Relaxed structures: I41md NbP(001) on F-43m CdTe(110)

8 cells of NbP(001) on 3 of CdTe(110), with [010] along [001]; the film is strained by +3.8% and −2.1% in the plane and −0.6% along its normal. The learned potential PET-MAD placed the film on the substrate, for up to three pairs of terminations. DFT then relaxed up to 6 Å on each side of the interface, with the rest of the substrate held and the rest of the film rigid, and the same atoms of each slab alone.

The interface (30 Cd, 40 Nb, 40 P and 30 Te atoms), relaxed in r2SCAN+rVV10:
140
Lattice="0 6.5269 0 -13.8457 0 0 0 0 50.4" pbc="T T F"
Te -9.233 5.041 7.487
Te -4.618 5.041 7.487
Te -0.002 5.041 7.487
Cd -11.542 3.733 8.294
Cd -6.927 3.733 8.294
Cd -2.311 3.733 8.294
Cd -9.231 6.459 9.907
Cd -4.616 6.459 9.907
Cd -0.001 6.459 9.907
Te -11.541 1.579 10.036
Te -6.926 1.579 10.036
Te -2.31 1.579 10.036
Cd -11.538 3.264 12.298
Cd -6.923 3.264 12.298
Cd -2.308 3.264 12.298
Te -9.23 4.895 12.298
Te -4.615 4.895 12.298
Te 0 4.895 12.298
Cd -9.23 0 14.605
Cd -4.615 0 14.605
Cd 0 0 14.605
Te -11.538 1.632 14.605
Te -6.923 1.632 14.605
Te -2.308 1.632 14.605
Cd -11.538 3.264 16.913
Cd -6.923 3.264 16.913
Cd -2.308 3.264 16.913
Te -9.23 4.895 16.913
Te -4.615 4.895 16.913
Te 0 4.895 16.913
Cd -9.23 0 19.221
Cd -4.615 0 19.221
Cd 0 0 19.221
Te -11.538 1.632 19.221
Te -6.923 1.632 19.221
Te -2.308 1.632 19.221
Cd -11.538 3.264 21.528
Cd -6.923 3.264 21.528
Cd -2.308 3.264 21.528
Te -9.23 4.895 21.528
Te -4.615 4.895 21.528
Te 0 4.895 21.528
Cd -9.23 0 23.836
Cd -4.615 0 23.836
Cd 0 0 23.836
Te -11.538 1.632 23.836
Te -6.923 1.632 23.836
Te -2.308 1.632 23.836
Cd -11.398 3.309 26.046
Cd -2.339 3.38 25.989
Te -13.765 4.849 26.048
Cd -6.87 3.26 26.157
Te -9.148 5.008 26.2
Te -4.604 4.996 26.207
Te -1.661 2.1 28.484
Te -10.822 2.172 28.725
Cd -10.429 5.487 28.746
Te -6.767 2.14 28.819
Cd -13.82 5.607 28.761
Cd -3.464 5.574 28.782
Nb -8.652 0.551 30.701
Nb -8.681 3.681 30.673
Nb -1.745 3.785 30.738
Nb -1.745 0.442 30.765
Nb -12.048 0.465 30.832
Nb -5.265 0.48 30.814
Nb -12.038 3.775 30.831
Nb -5.252 3.77 30.796
P -13.83 2.124 31.612
P -3.492 2.123 31.615
P -6.995 5.378 31.601
P -13.834 5.369 31.661
P -10.314 5.382 31.695
P -3.487 5.377 31.668
P -10.339 2.113 31.752
P -6.957 2.129 31.751
Nb -13.84 0.487 33.562
Nb -10.369 0.474 33.618
Nb -6.933 0.475 33.591
Nb -3.468 0.49 33.567
Nb -13.842 3.741 33.571
Nb -3.465 3.743 33.572
Nb -10.371 3.757 33.616
Nb -6.931 3.761 33.593
P -12.114 2.115 34.535
P -5.198 2.117 34.532
P -1.731 2.112 34.514
P -12.118 5.379 34.536
P -8.647 5.38 34.547
P -5.192 5.382 34.528
P -1.73 5.381 34.517
P -8.647 2.118 34.553
Nb -10.383 2.118 36.411
Nb -6.922 2.118 36.411
Nb -3.46 2.118 36.411
Nb 0.001 2.118 36.411
Nb -10.383 5.381 36.411
Nb -6.922 5.381 36.411
Nb -3.46 5.381 36.411
Nb 0.001 5.381 36.411
P -12.112 0.487 37.348
P -8.651 0.487 37.348
P -5.19 0.487 37.348
P -1.728 0.487 37.348
P -12.112 3.75 37.348
P -8.651 3.75 37.348
P -5.19 3.75 37.348
P -1.728 3.75 37.348
Nb -12.107 2.117 39.253
Nb -8.646 2.117 39.253
Nb -5.184 2.117 39.253
Nb -1.723 2.117 39.253
Nb -12.107 5.38 39.253
Nb -8.646 5.38 39.253
Nb -5.184 5.38 39.253
Nb -1.723 5.38 39.253
P -13.839 0.485 40.197
P -10.378 0.485 40.197
P -6.917 0.485 40.197
P -3.455 0.485 40.197
P -13.839 3.748 40.197
P -10.378 3.748 40.197
P -6.917 3.748 40.197
P -3.455 3.748 40.197
Nb -12.104 0.482 42.118
Nb -8.643 0.482 42.118
Nb -5.181 0.482 42.118
Nb -1.72 0.482 42.118
Nb -12.104 3.745 42.118
Nb -8.643 3.745 42.118
Nb -5.181 3.745 42.118
Nb -1.72 3.745 42.118
P -13.837 2.114 42.99
P -10.376 2.114 42.99
P -6.915 2.114 42.99
P -3.453 2.114 42.99
P -13.837 5.377 42.99
P -10.376 5.377 42.99
P -6.915 5.377 42.99
P -3.453 5.377 42.99

The strained slab of I41md NbP(001) alone (40 Nb and 40 P atoms), relaxed in r2SCAN+rVV10:
80
Lattice="0 6.5269 0 -13.8457 0 0 0 0 25.6" pbc="T T F"
Nb -12.097 0.484 6.676
Nb -8.632 0.486 6.676
Nb -5.173 0.484 6.676
Nb -1.709 0.485 6.676
Nb -12.092 3.75 6.676
Nb -8.637 3.748 6.676
Nb -1.713 3.749 6.676
Nb -5.169 3.75 6.676
P -13.825 2.118 7.446
P -10.365 2.116 7.447
P -6.902 2.118 7.446
P -3.441 2.116 7.447
P -13.826 5.379 7.447
P -10.364 5.382 7.447
P -6.903 5.379 7.446
P -3.441 5.382 7.448
Nb -13.825 0.485 9.387
Nb -10.364 0.485 9.388
Nb -6.902 0.485 9.387
Nb -3.441 0.485 9.388
Nb -13.825 3.749 9.387
Nb -10.364 3.749 9.387
Nb -6.902 3.749 9.387
Nb -3.441 3.749 9.387
P -12.095 2.117 10.335
P -8.633 2.117 10.335
P -5.172 2.117 10.335
P -1.71 2.117 10.335
P -12.095 5.381 10.335
P -8.633 5.381 10.335
P -5.172 5.381 10.335
P -1.71 5.381 10.335
Nb -13.825 2.117 12.213
Nb -10.364 2.117 12.213
Nb -6.902 2.117 12.213
Nb -3.441 2.117 12.213
Nb -13.825 5.38 12.213
Nb -10.364 5.38 12.213
Nb -6.902 5.38 12.213
Nb -3.441 5.38 12.213
P -12.093 0.486 13.15
P -8.632 0.486 13.15
P -5.17 0.486 13.15
P -1.709 0.486 13.15
P -12.093 3.75 13.15
P -8.632 3.75 13.15
P -5.17 3.75 13.15
P -1.709 3.75 13.15
Nb -12.088 2.116 15.055
Nb -8.626 2.116 15.055
Nb -5.165 2.116 15.055
Nb -1.704 2.116 15.055
Nb -12.088 5.38 15.055
Nb -8.626 5.38 15.055
Nb -5.165 5.38 15.055
Nb -1.704 5.38 15.055
P -13.82 0.484 15.999
P -10.359 0.484 15.999
P -6.897 0.484 15.999
P -3.436 0.484 15.999
P -13.82 3.747 15.999
P -10.359 3.747 15.999
P -6.897 3.747 15.999
P -3.436 3.747 15.999
Nb -12.085 0.481 17.92
Nb -8.624 0.481 17.92
Nb -5.162 0.481 17.92
Nb -1.701 0.481 17.92
Nb -12.085 3.744 17.92
Nb -8.624 3.744 17.92
Nb -5.162 3.744 17.92
Nb -1.701 3.744 17.92
P -13.818 2.113 18.791
P -10.357 2.113 18.791
P -6.895 2.113 18.791
P -3.434 2.113 18.791
P -13.818 5.376 18.791
P -10.357 5.376 18.791
P -6.895 5.376 18.791
P -3.434 5.376 18.791
